Relaxed crystal structures

CsRu4As3 (P4/mmm), relaxed in r2SCAN+rVV10:
{"group": "P4/mmm", "cell": {"a": 4.08, "c": 9.968}, "sites": [["Cs", "1a", 0, 0, 0], ["As", "1b", 0, 0, 0.5], ["As", "2h", 0.5, 0.5, 0.2337], ["Ru", "4i", 0, 0.5, 0.3599]]}

BaNiRuAs2 (P4/nmm), relaxed in r2SCAN+rVV10:
{"group": "P4/nmm", "origin": 2, "cell": {"a": 4.113, "c": 12.126}, "sites": [["Ru", "2a", 0.75, 0.25, 0], ["Ni", "2b", 0.75, 0.25, 0.5], ["Ba", "2c", 0.25, 0.25, 0.7428], ["As", "2c", 0.25, 0.25, 0.1036], ["As", "2c", 0.25, 0.25, 0.4084]]}

Ba2Ru2HgAs2 (I4/mmm), relaxed in r2SCAN+rVV10:
{"group": "I4/mmm", "cell": {"a": 4.178, "c": 20.048}, "sites": [["Hg", "2a", 0, 0, 0], ["Ba", "4e", 0, 0, 0.3939], ["As", "4e", 0, 0, 0.1885], ["Ru", "4d", 0, 0.5, 0.25]]}

Ba2Ru2HgAs2 (I4/mmm), relaxed in r2SCAN:
{"group": "I4/mmm", "cell": {"a": 4.197, "c": 20.294}, "sites": [["Hg", "2a", 0, 0, 0], ["Ba", "4e", 0, 0, 0.3927], ["As", "4e", 0, 0, 0.1895], ["Ru", "4d", 0, 0.5, 0.25]]}

Cs2Ru3Rh3As5 (Imm2), relaxed in r2SCAN+rVV10:
{"group": "Imm2", "cell": {"a": 4.016, "b": 4.017, "c": 34.9}, "sites": [["Cs", "2a", 0, 0, 0.1463], ["Cs", "2a", 0, 0, 0.8545], ["As", "2a", 0, 0, 0.0014], ["As", "2a", 0, 0, 0.5791], ["As", "2a", 0, 0, 0.4206], ["As", "2a", 0, 0, 0.7117], ["As", "2a", 0, 0, 0.289], ["Ru", "2b", 0, 0.5, 0.2504], ["Ru", "2b", 0, 0.5, 0.7504], ["Ru", "2b", 0, 0.5, 0.0413], ["Rh", "2b", 0, 0.5, 0.9583], ["Rh", "2b", 0, 0.5, 0.5418], ["Rh", "2b", 0, 0.5, 0.4589]]}

CsNiRu2As3 (Immm), relaxed in r2SCAN+rVV10:
{"group": "Immm", "cell": {"a": 11.237, "b": 3.943, "c": 15.398}, "sites": [["Cs", "4e", 0.2928, 0, 0], ["Ni", "4j", 0.5, 0, 0.2259], ["Ru", "8m", 0.1603, 0, 0.2578], ["As", "4i", 0, 0, 0.3579], ["As", "8m", 0.3482, 0, 0.3314]]}

CsNiRu2Sb3 (Immm), relaxed in r2SCAN+rVV10:
{"group": "Immm", "cell": {"a": 11.631, "b": 4.08, "c": 16.639}, "sites": [["Cs", "4e", 0.2924, 0, 0], ["Ni", "4j", 0.5, 0, 0.2256], ["Ru", "8m", 0.1598, 0, 0.2584], ["Sb", "4i", 0, 0, 0.363], ["Sb", "8m", 0.3512, 0, 0.3357]]}

CsRu3RhAs4 (Pma2), relaxed in r2SCAN+rVV10:
{"group": "Pma2", "cell": {"a": 14.788, "b": 5.687, "c": 5.685}, "sites": [["Cs", "2c", 0.25, 0.7536, 0.25], ["Rh", "2a", 0, 0, 0.0036], ["Ru", "2a", 0, 0, 0.5036], ["Ru", "2b", 0, 0.5, 0.0035], ["Ru", "2b", 0, 0.5, 0.5033], ["As", "4d", 0.0889, 0.2529, 0.2564], ["As", "4d", 0.0887, 0.747, 0.7506]]}

Cs3Ni2Ru4As6 (Immm), relaxed in r2SCAN+rVV10:
{"group": "Immm", "cell": {"a": 11.778, "b": 3.947, "c": 14.846}, "sites": [["Cs", "2a", 0, 0, 0], ["Cs", "4e", 0.3287, 0, 0], ["Ni", "4j", 0.5, 0, 0.2421], ["Ru", "8m", 0.1633, 0, 0.2536], ["As", "4i", 0, 0, 0.3463], ["As", "8m", 0.3379, 0, 0.3377]]}

CsRuCuAs2 (I-4m2), relaxed in r2SCAN+rVV10:
{"group": "I-4m2", "cell": {"a": 4.006, "c": 14.65}, "sites": [["Cs", "2a", 0, 0, 0], ["Ru", "2c", 0, 0.5, 0.25], ["Cu", "2d", 0, 0.5, 0.75], ["As", "4e", 0, 0, 0.3411]]}

KNiRu2As3 (Immm), relaxed in r2SCAN+rVV10:
{"group": "Immm", "cell": {"a": 11.362, "b": 3.92, "c": 13.734}, "sites": [["K", "4e", 0.3043, 0, 0], ["Ni", "4j", 0.5, 0, 0.2289], ["Ru", "8m", 0.1616, 0, 0.2575], ["As", "4i", 0, 0, 0.3659], ["As", "8m", 0.3461, 0, 0.3436]]}

Ba2Ru2HgAs2 (P4/mmm), relaxed in r2SCAN+rVV10:
{"group": "P4/mmm", "cell": {"a": 4.163, "c": 20.269}, "sites": [["Ba", "1a", 0, 0, 0], ["As", "2h", 0.5, 0.5, 0.0909], ["Ru", "4i", 0, 0.5, 0.151], ["As", "2g", 0, 0, 0.2125], ["Ba", "2h", 0.5, 0.5, 0.2928], ["Hg", "2g", 0, 0, 0.404], ["Ba", "1d", 0.5, 0.5, 0.5]]}

Ba2Ru2HgAs2 (Amm2), relaxed in r2SCAN+rVV10:
{"group": "Amm2", "cell": {"a": 4.183, "b": 4.197, "c": 20.756}, "sites": [["Ru", "2a", 0, 0, 0.5], ["Ru", "2b", 0.5, 0, -0.0007], ["As", "2a", 0, 0, 0.0585], ["As", "2b", 0.5, 0, 0.4399], ["Ba", "2b", 0.5, 0, 0.6368], ["Ba", "2a", 0, 0, 0.8636], ["Hg", "2a", 0, 0, 0.2297]]}

Ba2Ru2HgAs2 (P21/m), relaxed in r2SCAN+rVV10:
{"group": "P2_1/m", "cell": {"a": 8.404, "b": 4.168, "c": 10.632, "beta": 101.25}, "sites": [["Hg", "2e", 0.2604, 0.25, 0.5406], ["Ru", "2e", 0.1244, 0.25, -0.0026], ["Ru", "2e", 0.6248, 0.25, 0.0004], ["Ba", "2e", 0.9426, 0.25, 0.2728], ["Ba", "2e", 0.442, 0.25, 0.2725], ["As", "2e", 0.1549, 0.75, 0.1178], ["As", "2e", 0.6538, 0.75, 0.1186]]}
